Relaxed point defects in BaSrCs2Si2Te6 (C2)

Each is one defect in a periodic cell, named by the atoms that it adds and removes. Nearby atoms may have rearranged, and its site needn't be the most stable one. Unless it was free, the lattice is the bulk crystal's, which may come from another functional.

One Cs vacancy (Ba4Cs7Si8Sr4Te24, charge -1), relaxed in r2SCAN:
47
Lattice="-6.9254 -6.8869 9.5959 -6.9254 6.8869 9.5959 -9.2292 -6.8869 -9.5943" pbc="T T T"
Si -9.226 -6.893 -8.489
Te -13.192 -9.024 -1.958
Te -9.738 -6.691 -1.919
Te -13.489 -4.945 -1.906
Te -9.25 -2.1 -1.894
Si -12.118 -6.887 -1.119
Ba -3.989 -2.277 -0.056
Ba -12.135 -2.345 0.023
Sr -8.066 -4.57 0.053
Si -12.144 -6.914 1.235
Si -8.041 0.027 1.189
Te -14.782 -11.836 1.896
Te -15.069 -2.139 1.947
Te -2.377 0.201 1.902
Te -11.07 -9.055 2.031
Te -14.545 -6.821 2.028
Te -6.89 -2.083 1.988
Te -10.437 0.103 2.009
Te -10.813 -4.925 2.068
Cs -13.953 -9.539 4.761
Cs -13.61 -4.376 4.793
Cs -5.429 -4.38 4.789
Cs -9.515 -2.431 4.789
Cs -17.598 -2.043 4.796
Cs -9.521 2.598 4.788
Te -8.226 -4.929 7.518
Te -20.647 -6.822 7.555
Te -12.633 -6.814 7.56
Te -16.293 -4.864 7.58
Te -12.14 -2.086 7.6
Te -8.595 0.101 7.576
Te -12.304 2.02 7.569
Te -7.964 4.712 7.553
Si -15.011 -6.878 8.428
Si -10.992 0.027 8.393
Sr -10.972 -4.571 9.53
Sr -19.006 -4.638 9.557
Ba -15.048 -2.276 9.636
Ba -6.901 -2.347 9.558
Sr -6.956 2.247 9.623
Si -10.952 0.009 10.75
Te -9.79 -2.099 11.476
Te -13.659 -4.865 11.608
Te -13.329 0.074 11.619
Te -9.671 2.024 11.596
Cs -12.006 -2.652 14.413
Si -13.819 -0.032 17.943

One Ba vacancy (Ba3Cs8Si8Sr4Te24, charge -2), relaxed in r2SCAN:
47
Lattice="-6.9254 -6.8869 9.5959 -6.9254 6.8869 9.5959 -9.2292 -6.8869 -9.5943" pbc="T T T"
Si -9.197 -6.97 -8.415
Cs -10.664 -4.309 -4.89
Te -13.215 -8.943 -1.994
Te -9.663 -6.715 -2.002
Te -13.376 -4.862 -2.004
Te -9.218 -2.074 -1.973
Si -12.072 -6.878 -1.19
Ba -4.005 -2.289 -0.057
Sr -16.153 -4.911 0.004
Sr -8.077 -4.54 0
Ba -12.146 -2.288 0.042
Si -12.092 -6.851 1.185
Si -8.06 0.053 1.177
Te -15.118 -2.309 1.898
Te -10.951 -8.983 1.975
Te -14.43 -6.838 2.046
Te -10.741 -4.862 2.018
Te -6.929 -2.07 1.966
Te -2.384 0.068 1.977
Te -10.457 0.166 1.982
Te -14.766 -11.995 2.128
Cs -13.605 -9.335 4.738
Cs -13.537 -4.326 4.784
Cs -17.548 -2.381 4.799
Cs -9.543 2.559 4.802
Cs -5.493 -4.306 4.886
Cs -9.467 -2.444 4.856
Te -8.325 -5.122 7.441
Te -8.65 0.063 7.545
Te -20.698 -6.817 7.607
Te -12.622 -6.721 7.607
Te -16.381 -4.864 7.605
Te -12.125 -2.098 7.611
Te -12.343 2.025 7.574
Te -7.952 4.568 7.695
Si -15.02 -6.835 8.412
Si -10.989 0.036 8.403
Sr -19.205 -4.502 9.607
Sr -10.798 -4.502 9.575
Ba -15.001 -2.293 9.591
Si -11.009 0.01 10.779
Te -13.626 -4.864 11.582
Te -9.865 -2.053 11.585
Te -13.416 0.169 11.593
Te -9.71 2.027 11.598
Cs -12.452 -2.381 14.385
Si -13.885 -0.085 17.996

One Ba vacancy (Ba3Cs8Si8Sr4Te24, charge -1, atomic moments summing to 0.5 μB), relaxed in r2SCAN:
47
Lattice="-6.9254 -6.8869 9.5959 -6.9254 6.8869 9.5959 -9.2292 -6.8869 -9.5943" pbc="T T T"
Si -9.236 -6.982 -8.417
Cs -10.678 -4.3 -4.86
Te -13.234 -8.943 -1.97
Te -9.677 -6.721 -1.999
Te -13.392 -4.862 -1.996
Te -9.212 -2.072 -1.966
Si -12.08 -6.869 -1.184
Sr -16.153 -4.924 0.002
Sr -8.078 -4.543 0
Ba -12.122 -2.297 0.03
Ba -4.031 -2.296 -0.042
Si -12.083 -6.853 1.186
Si -8.065 0.053 1.176
Te -15.1 -2.278 1.9
Te -10.954 -8.984 1.972
Te -14.43 -6.835 2.042
Te -10.748 -4.865 2.027
Te -6.938 -2.069 1.964
Te -2.4 0.079 1.98
Te -10.468 0.158 1.971
Te -14.763 -12.026 2.12
Cs -13.584 -9.309 4.769
Cs -13.543 -4.333 4.805
Cs -17.564 -2.388 4.811
Cs -9.489 -2.42 4.821
Cs -9.538 2.555 4.782
Cs -5.478 -4.297 4.853
Te -8.326 -5.155 7.458
Te -8.649 0.066 7.546
Te -20.68 -6.806 7.606
Te -12.611 -6.725 7.615
Te -16.367 -4.863 7.602
Te -12.12 -2.098 7.616
Te -12.334 2.023 7.568
Te -7.971 4.602 7.687
Si -15.014 -6.834 8.413
Si -10.996 0.036 8.403
Sr -19.157 -4.505 9.594
Sr -10.847 -4.507 9.588
Ba -15.001 -2.288 9.59
Si -11.004 0.018 10.773
Te -13.636 -4.863 11.581
Te -9.847 -2.055 11.556
Te -13.405 0.165 11.594
Te -9.693 2.026 11.587
Cs -12.439 -2.389 14.375
Si -13.843 -0.098 18.004

One Sr vacancy (Ba4Cs8Si8Sr3Te24, charge -2), relaxed in r2SCAN:
47
Lattice="-6.9254 -6.8869 9.5959 -6.9254 6.8869 9.5959 -9.2292 -6.8869 -9.5943" pbc="T T T"
Si -9.208 -6.763 -8.412
Cs -10.588 -4.406 -4.817
Te -13.339 -5.014 -2.14
Te -9.623 -6.875 -2.003
Te -13.161 -9.071 -1.93
Te -9.275 -2.159 -1.939
Si -12.034 -6.916 -1.201
Sr -8.072 -4.624 0.002
Ba -12.34 -2.478 -0.006
Ba -3.808 -2.476 -0.006
Si -12.052 -6.907 1.183
Si -8.06 -0.063 1.179
Te -14.934 -11.532 1.902
Te -6.866 -2.157 1.937
Te -10.913 -9.041 1.972
Te -10.724 -4.91 2.013
Te -10.465 -0.016 1.973
Te -2.405 0.132 1.963
Te -14.363 -6.724 2.082
Te -14.974 -1.869 2.116
Cs -17.649 -2.463 4.732
Cs -13.543 -9.337 4.8
Cs -5.562 -4.409 4.813
Cs -13.57 -4.323 4.796
Cs -9.524 -2.453 4.793
Cs -9.503 2.565 4.793
Te -8.71 0.165 7.505
Te -8.101 5.014 7.471
Te -12.606 -6.903 7.619
Te -20.668 -6.75 7.627
Te -16.332 -4.966 7.577
Te -12.156 -2.158 7.616
Te -12.351 1.978 7.58
Te -8.136 -4.641 7.691
Si -15.01 -6.95 8.416
Si -6.943 -6.765 8.404
Si -11.022 -0.02 8.404
Sr -10.945 -4.638 9.539
Sr -19.052 -4.64 9.65
Ba -14.999 -2.406 9.587
Ba -6.922 -1.886 9.59
Si -11.039 -0.032 10.788
Te -9.906 -2.181 11.526
Te -13.67 -4.957 11.607
Te -13.449 0.006 11.596
Te -9.742 1.872 11.733
Cs -12.347 -2.462 14.456

One Sr vacancy (Ba4Cs8Si8Sr3Te24, charge -1, atomic moments summing to 0.5 μB), relaxed in r2SCAN:
47
Lattice="-6.9254 -6.8869 9.5959 -6.9254 6.8869 9.5959 -9.2292 -6.8869 -9.5943" pbc="T T T"
Si -9.252 -6.738 -8.42
Cs -10.607 -4.399 -4.804
Te -13.353 -5.012 -2.12
Te -9.634 -6.88 -2.004
Te -13.174 -9.071 -1.925
Te -9.255 -2.17 -1.948
Si -12.039 -6.92 -1.196
Sr -8.073 -4.637 0.002
Ba -12.271 -2.482 -0.031
Ba -3.873 -2.481 0.02
Si -12.044 -6.898 1.181
Si -8.056 -0.062 1.178
Te -14.917 -11.571 1.922
Te -6.883 -2.164 1.945
Te -10.93 -9.034 1.982
Te -10.727 -4.907 2.025
Te -10.463 -0.014 1.967
Te -2.423 0.122 1.97
Te -14.369 -6.692 2.063
Te -14.987 -1.857 2.073
Cs -13.554 -9.316 4.812
Cs -13.554 -4.355 4.823
Cs -5.545 -4.404 4.8
Cs -17.653 -2.477 4.759
Cs -9.512 -2.429 4.78
Cs -9.52 2.532 4.766
Te -8.706 0.201 7.53
Te -8.084 5.029 7.511
Te -12.608 -6.9 7.623
Te -20.65 -6.761 7.623
Te -16.327 -4.965 7.575
Te -12.139 -2.15 7.606
Te -12.351 1.98 7.57
Te -8.156 -4.687 7.67
Si -15.014 -6.952 8.416
Si -6.896 -6.74 8.414
Si -11.031 -0.011 8.409
Sr -10.972 -4.637 9.549
Sr -19.025 -4.636 9.64
Ba -14.999 -2.404 9.587
Ba -6.921 -1.884 9.59
Si -11.035 -0.038 10.785
Te -9.894 -2.184 11.515
Te -13.674 -4.953 11.61
Te -13.439 0.006 11.597
Te -9.727 1.873 11.71
Cs -12.34 -2.477 14.427

One Si vacancy (Ba4Cs8Si7Sr4Te24, charge +2), loosely relaxed in r2SCAN:
47
Lattice="-6.9254 -6.8869 9.5959 -6.9254 6.8869 9.5959 -9.2292 -6.8869 -9.5943" pbc="T T T"
Te -9.35 -6.853 -8.191
Cs -10.632 -4.295 -4.724
Te -13.377 -8.947 -2.062
Te -13.428 -4.836 -2.081
Te -9.793 -6.865 -2.019
Te -9.288 -2.054 -1.919
Si -12.196 -6.872 -1.235
Sr -8.121 -4.635 -0.078
Ba -4.189 -2.458 0.117
Ba -12.089 -2.435 0.127
Ba -16.095 -9.061 0.165
Si -12.235 -6.862 1.13
Si -8.11 0.002 1.212
Te -11.423 -9.15 1.89
Te -10.527 0.196 1.909
Te -14.464 -11.727 2.029
Te -14.585 -6.458 1.991
Te -10.689 -5.092 2.037
Te -15.108 -2.419 2.008
Te -7.086 -2.169 2.004
Cs -5.611 -4.349 4.837
Cs -9.694 -2.366 4.767
Cs -9.642 2.532 4.777
Cs -13.686 -9.108 4.913
Cs -13.354 -4.403 4.911
Cs -17.582 -2.659 4.917
Te -20.757 -6.935 7.606
Te -16.109 -4.822 7.598
Te -12.37 -1.99 7.642
Te -8.668 -0.038 7.561
Te -12.294 2.041 7.577
Te -12.546 -6.879 7.718
Te -8.249 4.878 7.693
Te -8.234 -4.785 7.84
Si -11.043 0.006 8.426
Si -14.968 -6.89 8.465
Sr -18.976 -4.64 9.27
Sr -7.028 2.243 9.346
Sr -11.203 -4.399 9.471
Ba -15.202 -2.245 9.84
Si -10.984 -0.011 10.784
Te -9.905 -2.176 11.571
Te -13.359 0.179 11.615
Te -9.573 1.916 11.605
Te -13.677 -4.93 11.652
Cs -12.537 -2.458 14.37
Si -13.895 0.019 17.951

One Si vacancy (Ba4Cs8Si7Sr4Te24, charge +4), loosely relaxed in r2SCAN:
47
Lattice="-6.9254 -6.8869 9.5959 -6.9254 6.8869 9.5959 -9.2292 -6.8869 -9.5943" pbc="T T T"
Te -9.477 -6.298 -8.219
Cs -11.01 -4.194 -4.67
Te -13.573 -8.895 -2.184
Te -9.955 -6.833 -2.106
Te -9.42 -1.966 -1.991
Te -13.621 -4.838 -1.925
Si -12.328 -6.899 -1.252
Sr -8.239 -4.619 -0.21
Ba -12.216 -2.414 0.08
Ba -4.256 -2.412 0.184
Si -8.006 0.167 1.033
Si -12.283 -7.023 1.104
Te -11.135 -9.226 1.835
Te -10.83 -5.137 1.933
Te -7.391 -2.086 1.948
Te -14.62 -6.934 2.047
Te -10.29 -0.239 2.226
Te -12.605 1.568 2.394
Te -14.371 -0.74 2.715
Cs -13.391 -4.567 4.736
Cs -17.558 -2.413 4.692
Cs -5.615 -4.421 4.799
Cs -13.59 -9.319 4.912
Cs -9.497 2.447 4.945
Cs -9.587 -2.77 5.011
Te -16.095 -4.728 7.412
Te -12.392 -1.951 7.455
Te -8.692 -0.153 7.622
Te -12.281 2.078 7.617
Te -20.831 -6.914 7.667
Te -12.606 -6.904 7.658
Te -8.454 -5.063 7.714
Te -8.133 4.649 8.009
Si -15.046 -6.826 8.29
Si -11.093 -0.009 8.41
Sr -18.962 -4.451 8.878
Sr -11.296 -4.363 9.365
Ba -15.104 -2.137 9.623
Sr -7.105 1.919 9.566
Ba -7.043 -2.497 9.686
Si -11.096 -0.001 10.769
Te -10.047 -2.18 11.539
Te -13.709 -4.811 11.595
Te -13.479 0.26 11.552
Te -9.707 1.922 11.68
Cs -12.714 -2.31 14.389
Si -13.951 -0.072 18.093

One Si vacancy (Ba4Cs8Si7Sr4Te24, charge -2), loosely relaxed in r2SCAN:
47
Lattice="-6.9254 -6.8869 9.5959 -6.9254 6.8869 9.5959 -9.2292 -6.8869 -9.5943" pbc="T T T"
Cs -10.508 -4.541 -5.026
Te -9.663 -6.789 -2.052
Te -13.36 -4.894 -2.075
Te -13.154 -9.025 -1.984
Te -9.29 -2.138 -1.947
Si -12.055 -6.88 -1.22
Sr -8.091 -4.588 -0.022
Ba -16.08 -9.537 0.059
Sr -16.086 -4.622 0.063
Ba -4.003 -2.277 0.058
Ba -12.324 -2.234 0.119
Si -12.045 -6.872 1.142
Si -8.086 -0.005 1.204
Te -1.841 0.245 1.182
Te -14.448 -6.927 1.859
Te -10.776 -8.877 2.003
Te -10.757 -4.851 1.951
Te -6.945 -2.132 2
Te -10.46 0.097 2.041
Te -14.968 -2.464 2.055
Te -14.541 -11.483 2.292
Cs -13.501 -4.534 4.724
Cs -17.469 -2.385 4.687
Cs -9.604 -2.362 4.747
Cs -13.44 -9.133 4.845
Cs -9.614 2.491 4.81
Cs -5.461 -4.42 4.878
Te -8.523 -4.889 7.27
Te -8.172 4.696 7.545
Te -16.425 -4.93 7.629
Te -12.132 -2.056 7.573
Te -12.254 2.033 7.636
Te -12.679 -6.781 7.676
Te -8.547 0.033 7.656
Te -21.175 -6.62 8.071
Si -15.086 -6.913 8.439
Si -10.949 0.014 8.421
Si -7.528 -6.836 8.543
Sr -11.002 -4.55 9.498
Ba -14.99 -2.35 9.535
Sr -19.109 -4.522 9.845
Si -10.979 -0.007 10.782
Te -9.86 -2.142 11.548
Te -13.666 -4.902 11.624
Te -13.375 0.074 11.591
Te -9.652 1.961 11.639
Cs -12.333 -2.323 14.517

One Si vacancy (Ba4Cs8Si7Sr4Te24, charge -4), loosely relaxed in r2SCAN:
47
Lattice="-6.9254 -6.8869 9.5959 -6.9254 6.8869 9.5959 -9.2292 -6.8869 -9.5943" pbc="T T T"
Cs -10.587 -4.496 -4.996
Te -13.152 -9.028 -1.973
Te -9.672 -6.768 -2.005
Te -13.383 -4.909 -2.049
Te -9.252 -2.123 -1.983
Si -12.078 -6.884 -1.201
Ba -16.107 -9.437 0.046
Sr -8.073 -4.559 -0.034
Sr -16.115 -4.543 0.018
Ba -3.873 -2.194 0.038
Ba -12.29 -2.257 0.058
Si -12.067 -6.881 1.162
Si -8.111 0.009 1.17
Te -14.458 -6.865 1.915
Te -6.979 -2.126 1.926
Te -10.834 -8.935 1.956
Te -10.734 -4.883 1.957
Te -14.947 -2.375 1.994
Te -10.481 0.066 2.023
Te -14.64 -11.52 2.169
Te -2.958 0.147 2.171
Cs -17.559 -2.196 4.566
Cs -13.577 -4.394 4.72
Cs -13.479 -9.278 4.765
Cs -5.497 -4.396 4.846
Cs -9.554 -2.451 4.795
Cs -9.544 2.516 4.808
Te -8.294 -4.888 7.475
Te -8.016 4.688 7.534
Te -12.642 -6.787 7.609
Te -20.618 -6.75 7.578
Te -16.361 -4.903 7.572
Te -12.143 -2.101 7.604
Te -8.575 0.037 7.635
Te -12.287 2.016 7.609
Si -15.039 -6.889 8.395
Si -10.975 0.002 8.395
Ba -15.011 -2.337 9.522
Sr -10.896 -4.67 9.592
Sr -19.146 -4.627 9.719
Si -10.981 -0.001 10.754
Te -9.884 -2.127 11.536
Te -13.395 0.085 11.542
Te -13.795 -4.835 11.569
Te -9.672 1.971 11.604
Cs -12.363 -2.344 14.454
Si -13.837 -0.043 18.47

One Si vacancy (Ba4Cs8Si7Sr4Te24, charge +1, atomic moments summing to 0.5 μB), loosely relaxed in r2SCAN:
47
Lattice="-6.9254 -6.8869 9.5959 -6.9254 6.8869 9.5959 -9.2292 -6.8869 -9.5943" pbc="T T T"
Te -9.385 -6.993 -8.056
Cs -10.598 -4.296 -4.804
Te -13.384 -4.852 -2.107
Te -13.304 -8.963 -1.992
Te -9.736 -6.824 -2.039
Te -9.304 -2.086 -1.923
Si -12.129 -6.859 -1.229
Sr -8.132 -4.589 -0.042
Ba -12.191 -2.353 0.105
Ba -4.075 -2.388 0.102
Si -12.141 -6.833 1.133
Si -8.101 -0.004 1.226
Te -14.533 -6.641 1.928
Te -11.098 -8.971 1.972
Te -10.756 -4.918 2.008
Te -15.171 -2.69 1.977
Te -6.997 -2.141 2.005
Te -10.505 0.132 1.991
Te -14.724 -11.403 2.066
Cs -9.652 -2.456 4.749
Cs -13.617 -9.127 4.843
Cs -9.627 2.579 4.765
Cs -13.465 -4.482 4.887
Cs -5.56 -4.376 4.863
Cs -17.567 -2.634 4.923
Te -12.334 -1.991 7.534
Te -8.717 0.001 7.473
Te -12.308 2.094 7.603
Te -12.605 -6.876 7.705
Te -20.787 -6.803 7.728
Te -16.269 -4.884 7.658
Te -8.16 4.799 7.669
Te -8.313 -4.902 7.807
Si -11.075 0.03 8.383
Si -15.025 -6.912 8.474
Sr -6.993 2.14 9.318
Sr -11.206 -4.413 9.425
Sr -19.06 -4.547 9.584
Ba -6.968 -2.21 9.631
Ba -15.106 -2.265 9.706
Si -11.023 -0.013 10.746
Te -9.95 -2.179 11.52
Te -13.667 -4.916 11.629
Te -13.392 0.17 11.592
Te -9.586 1.89 11.565
Cs -12.476 -2.385 14.41
Si -13.933 -0.033 18.114

One Si vacancy (Ba4Cs8Si7Sr4Te24, charge +3, atomic moments summing to 0.6 μB), loosely relaxed in r2SCAN:
47
Lattice="-6.9254 -6.8869 9.5959 -6.9254 6.8869 9.5959 -9.2292 -6.8869 -9.5943" pbc="T T T"
Te -9.809 -6.402 -8.382
Cs -10.726 -4.258 -4.659
Te -13.4 -8.978 -2.131
Te -9.852 -6.853 -1.986
Te -13.53 -4.858 -1.983
Te -9.353 -2.046 -1.856
Si -12.26 -6.91 -1.244
Sr -8.136 -4.648 -0.05
Ba -16.116 -9.57 0.076
Ba -12.238 -2.363 0.087
Ba -4.118 -2.432 0.167
Si -12.342 -6.957 1.107
Si -8.096 0.031 1.197
Te -10.556 0.193 1.841
Te -11.326 -9.188 1.904
Te -14.69 -6.861 1.997
Te -10.86 -5.109 1.959
Te -7.12 -2.149 1.992
Te -13.457 -11.416 2.257
Te -14.508 -0.413 2.565
Cs -9.748 -2.444 4.705
Cs -13.337 -4.623 4.822
Cs -5.648 -4.379 4.776
Cs -17.457 -2.478 4.791
Cs -9.626 2.386 4.863
Cs -13.612 -9.116 5.137
Te -8.551 -5.012 7.507
Te -16.03 -4.823 7.476
Te -20.908 -6.876 7.625
Te -12.399 -2.035 7.559
Te -8.669 -0.282 7.585
Te -12.241 2.003 7.666
Te -12.534 -6.9 7.78
Te -8.139 4.624 7.797
Si -7.149 -6.925 8.311
Si -11.045 -0.091 8.435
Si -14.97 -6.892 8.451
Sr -18.858 -4.655 9.003
Sr -7.112 1.882 9.405
Sr -11.244 -4.395 9.49
Ba -15.138 -2.257 9.731
Si -10.983 -0.08 10.793
Te -9.854 -2.218 11.57
Te -13.368 0.097 11.601
Te -13.727 -4.893 11.665
Te -9.624 1.887 11.658
Cs -12.542 -2.462 14.378

One Si vacancy (Ba4Cs8Si7Sr4Te24, charge -1, atomic moments summing to 0.5 μB), loosely relaxed in r2SCAN:
47
Lattice="-6.9254 -6.8869 9.5959 -6.9254 6.8869 9.5959 -9.2292 -6.8869 -9.5943" pbc="T T T"
Cs -10.554 -4.466 -4.947
Te -13.383 -4.894 -2.068
Te -13.186 -9.017 -1.985
Te -9.684 -6.794 -2.034
Te -9.264 -2.142 -1.95
Si -12.077 -6.879 -1.213
Sr -16.119 -4.649 0.017
Sr -8.085 -4.6 -0.008
Ba -12.262 -2.254 0.07
Ba -3.995 -2.267 0.076
Si -12.076 -6.874 1.149
Si -8.077 -0.003 1.203
Te -1.735 0.257 1.202
Te -14.484 -6.928 1.897
Te -10.844 -8.906 2.006
Te -10.788 -4.861 1.963
Te -14.949 -2.451 2.046
Te -6.95 -2.133 1.994
Te -10.463 0.105 2.017
Te -14.543 -11.483 2.272
Cs -17.493 -2.42 4.734
Cs -9.612 -2.354 4.731
Cs -13.497 -4.514 4.785
Cs -9.581 2.483 4.804
Cs -13.431 -9.156 4.91
Cs -5.474 -4.423 4.864
Te -8.535 -4.906 7.259
Te -16.395 -4.931 7.612
Te -12.133 -2.065 7.582
Te -8.558 0.026 7.629
Te -12.241 2.039 7.645
Te -8.17 4.697 7.551
Te -12.658 -6.793 7.679
Te -21.166 -6.614 8.099
Si -15.065 -6.912 8.441
Si -10.955 0.009 8.422
Si -7.516 -6.835 8.523
Sr -10.997 -4.559 9.514
Ba -6.914 -2.598 9.56
Ba -14.99 -2.34 9.558
Sr -19.05 -4.519 9.759
Si -10.973 -0.008 10.781
Te -9.84 -2.141 11.539
Te -13.661 -4.902 11.62
Te -13.368 0.075 11.593
Te -9.643 1.961 11.63
Cs -12.345 -2.318 14.495

One Si vacancy (Ba4Cs8Si7Sr4Te24, charge -3, atomic moments summing to 0.5 μB), loosely relaxed in r2SCAN:
47
Lattice="-6.9254 -6.8869 9.5959 -6.9254 6.8869 9.5959 -9.2292 -6.8869 -9.5943" pbc="T T T"
Cs -10.539 -4.523 -5.059
Te -9.67 -6.774 -2.051
Te -13.368 -4.891 -2.066
Te -13.151 -9.017 -1.991
Te -9.264 -2.132 -1.963
Si -12.065 -6.875 -1.223
Sr -16.105 -4.595 0.038
Sr -8.093 -4.576 -0.023
Ba -3.994 -2.284 0.023
Ba -16.092 -9.498 0.054
Ba -12.301 -2.21 0.08
Si -12.055 -6.877 1.141
Si -8.08 0.002 1.197
Te -2.157 0.177 1.441
Te -14.457 -6.907 1.869
Te -10.81 -8.906 1.984
Te -10.767 -4.858 1.951
Te -14.957 -2.424 2.012
Te -6.955 -2.132 1.994
Te -10.447 0.094 2.056
Te -14.576 -11.532 2.198
Cs -17.584 -2.191 4.533
Cs -13.586 -4.49 4.711
Cs -13.461 -9.213 4.8
Cs -9.583 -2.462 4.802
Cs -5.488 -4.419 4.905
Cs -9.539 2.524 4.852
Te -8.417 -4.912 7.439
Te -12.669 -6.804 7.625
Te -16.378 -4.907 7.599
Te -12.151 -2.083 7.576
Te -8.571 0.015 7.648
Te -12.287 2.002 7.605
Te -8.123 4.717 7.622
Te -20.878 -6.665 7.852
Si -15.064 -6.899 8.424
Si -10.975 -0.004 8.411
Si -7.317 -6.861 8.837
Sr -10.986 -4.601 9.515
Ba -14.997 -2.342 9.538
Sr -19.107 -4.578 9.763
Si -10.991 -0.011 10.773
Te -9.892 -2.147 11.545
Te -13.69 -4.881 11.618
Te -13.389 0.092 11.583
Te -9.663 1.951 11.627
Cs -12.319 -2.241 14.569

One Te vacancy (Ba4Cs8Si8Sr4Te23, charge +2), relaxed in r2SCAN:
47
Lattice="-6.9254 -6.8869 9.5959 -6.9254 6.8869 9.5959 -9.2292 -6.8869 -9.5943" pbc="T T T"
Cs -10.823 -4.333 -4.682
Te -13.28 -9.031 -1.96
Te -9.772 -6.796 -1.989
Te -13.526 -4.927 -1.976
Te -9.157 -2.099 -1.992
Si -12.16 -6.901 -1.17
Sr -8.115 -4.627 0.001
Ba -12.046 -2.37 -0.042
Ba -4.198 -2.429 0.086
Sr -16.082 -4.652 0.173
Si -16.636 -0.771 0.727
Si -12.123 -6.932 1.184
Si -8.087 0.026 1.165
Te -10.996 -9.071 1.925
Te -10.514 0.137 1.901
Te -10.808 -4.945 2.012
Te -7.061 -2.126 1.98
Te -14.952 -2.04 1.995
Te -2.448 0.003 1.997
Te -14.502 -6.91 2.052
Cs -13.436 -4.418 4.801
Cs -5.478 -4.26 4.751
Cs -17.557 -2.475 4.843
Cs -9.568 -2.295 4.765
Cs -9.576 2.526 4.757
Cs -13.431 -9.23 4.893
Te -16.132 -4.859 7.502
Te -20.618 -6.715 7.593
Te -8.27 -4.798 7.564
Te -8.575 0.268 7.601
Te -12.352 1.945 7.571
Te -12.518 -6.808 7.658
Te -12.003 -2.131 7.662
Te -8.03 4.853 7.972
Si -14.93 -6.885 8.406
Si -6.815 -6.623 8.352
Si -10.96 0.032 8.44
Sr -18.757 -4.545 9.376
Ba -7.021 -2.126 9.464
Sr -10.997 -4.6 9.647
Ba -14.924 -2.252 9.603
Si -10.931 0.019 10.802
Te -13.697 -4.896 11.634
Te -9.818 -2.125 11.596
Te -13.319 0.144 11.617
Te -9.595 1.982 11.662
Cs -12.483 -2.39 14.403

One Te vacancy (Ba4Cs8Si8Sr4Te23, charge -2), relaxed in r2SCAN:
47
Lattice="-6.9254 -6.8869 9.5959 -6.9254 6.8869 9.5959 -9.2292 -6.8869 -9.5943" pbc="T T T"
Cs -10.791 -4.59 -4.617
Te -9.231 -6.791 -1.957
Te -9.224 -2.101 -1.951
Te -13.453 -9.17 -1.905
Te -13.614 -4.5 -1.919
Si -12.083 -6.806 -1.764
Sr -8.055 -4.593 0.005
Ba -12.187 -2.182 -0.005
Ba -16.127 -9.298 0.114
Ba -4.033 -2.326 0.098
Si -12.111 -6.804 0.72
Si -15.963 -0.386 1.242
Si -8.069 0.025 1.214
Te -11.049 -8.888 1.84
Te -14.472 -6.67 1.798
Te -10.865 -4.823 1.847
Te -6.964 -2.102 2.011
Te -2.297 0.006 1.988
Te -10.463 0.168 2.027
Te -14.774 -11.971 2.058
Cs -13.651 -9.382 4.669
Cs -13.5 -4.526 4.798
Cs -9.552 -2.495 4.767
Cs -9.503 2.595 4.811
Cs -5.519 -4.327 4.85
Cs -17.68 -2.194 5.026
Te -12.61 -6.857 7.637
Te -20.735 -6.744 7.583
Te -16.287 -4.874 7.586
Te -8.301 -4.887 7.61
Te -8.55 -0.015 7.584
Te -12.166 2.001 7.618
Te -8.182 4.831 7.632
Te -12.048 -2.181 7.674
Si -15.013 -6.876 8.443
Si -10.933 -0.039 8.438
Sr -7.016 2.263 9.446
Sr -19.089 -4.548 9.581
Ba -14.992 -2.288 9.647
Sr -10.921 -4.664 9.66
Si -10.913 -0.019 10.811
Te -9.857 -2.163 11.646
Te -13.297 0.138 11.627
Te -13.648 -4.902 11.657
Te -9.591 1.978 11.661
Cs -12.47 -2.335 14.454
Si -13.884 0.022 18.114

One Te vacancy (Ba4Cs8Si8Sr4Te23, charge +1, atomic moments summing to 0.4 μB), relaxed in r2SCAN:
47
Lattice="-6.9254 -6.8869 9.5959 -6.9254 6.8869 9.5959 -9.2292 -6.8869 -9.5943" pbc="T T T"
Cs -10.823 -4.271 -4.638
Te -13.248 -9.037 -1.968
Te -9.764 -6.762 -1.985
Te -13.534 -4.932 -1.977
Te -9.162 -2.079 -1.976
Si -12.154 -6.89 -1.173
Sr -8.06 -4.582 0.006
Ba -12.075 -2.389 -0.006
Ba -3.986 -2.316 0.049
Sr -16.16 -4.482 0.1
Si -12.141 -6.922 1.18
Si -8.044 0.025 1.17
Te -11.057 -9.093 1.904
Te -10.472 0.094 1.911
Te -14.532 -6.844 2.008
Te -10.774 -4.971 2.024
Te -6.948 -2.101 1.965
Te -14.875 -1.98 2.108
Te -2.476 0.189 2.161
Cs -9.551 2.506 4.717
Cs -13.445 -4.391 4.782
Cs -5.491 -4.357 4.821
Cs -17.567 -2.424 4.824
Cs -9.502 -2.368 4.79
Cs -13.427 -9.186 4.893
Te -8.096 4.716 7.417
Te -16.142 -4.847 7.509
Te -12.518 -6.781 7.643
Te -12.033 -2.089 7.64
Te -8.567 0.236 7.593
Te -12.293 2.022 7.602
Te -8.273 -4.897 7.669
Te -20.744 -6.792 7.755
Si -14.919 -6.868 8.41
Si -10.955 0.053 8.429
Sr -18.795 -4.614 9.372
Ba -6.996 -2.153 9.452
Sr -10.986 -4.573 9.643
Ba -14.954 -2.24 9.605
Si -7.569 5.935 10.487
Si -10.923 0.037 10.791
Te -13.697 -4.86 11.619
Te -9.789 -2.098 11.564
Te -13.315 0.135 11.605
Te -9.615 2.003 11.675
Cs -12.37 -2.378 14.366
Si -13.953 -0.07 17.977
